Relaxed crystal structures

BaAg2SiS4 (I-42m), relaxed in r2SCAN:
{"group": "I-42m", "cell": {"a": 6.752, "c": 8.093}, "sites": [["Ba", "2a", 0, 0, 0], ["Si", "2b", 0, 0, 0.5], ["Ag", "4d", 0, 0.5, 0.25], ["S", "8i", 0.1838, 0.1838, 0.3513]]}

BaAgBS3 (P-6), relaxed in r2SCAN:
{"group": "P-6", "cell": {"a": 6.46, "c": 4.501}, "sites": [["Ba", "1b", 0, 0, 0.5], ["B", "1c", "1/3", "2/3", 0], ["Ag", "1e", "2/3", "1/3", 0], ["S", "3j", 0.306, 0.3728, 0]]}

BaAg2TiS4 (I-42m), relaxed in r2SCAN:
{"group": "I-42m", "cell": {"a": 6.833, "c": 8.264}, "sites": [["Ba", "2a", 0, 0, 0], ["Ti", "2b", 0, 0, 0.5], ["Ag", "4d", 0, 0.5, 0.25], ["S", "8i", 0.1921, 0.1921, 0.3414]]}

BaAg2GeS4 (I222), relaxed in r2SCAN:
{"group": "I222", "cell": {"a": 7.038, "b": 6.745, "c": 8.068}, "sites": [["Ba", "2a", 0, 0, 0], ["Ge", "2c", 0, 0, 0.5], ["Ag", "4j", 0, 0.5, 0.3072], ["S", "8k", 0.185, 0.1898, 0.3424]]}

BaLaAgS3 (Cmcm), relaxed in r2SCAN:
{"group": "Cmcm", "cell": {"a": 4.258, "b": 13.81, "c": 10.789}, "sites": [["La", "4a", 0, 0, 0], ["Ba", "4c", 0, 0.7478, 0.25], ["Ag", "4c", 0, 0.4733, 0.25], ["S", "4c", 0, 0.0799, 0.25], ["S", "8f", 0, 0.3635, 0.0628]]}

BaLa2S4 (I-42d), relaxed in r2SCAN:
{"group": "I-42d", "cell": {"a": 8.982, "c": 8.924}, "sites": [["Ba", "4a", 0, 0, 0], ["La", "8d", 0.6252, 0.25, 0.125], ["S", "16e", 0.9235, 0.1697, 0.3131]]}
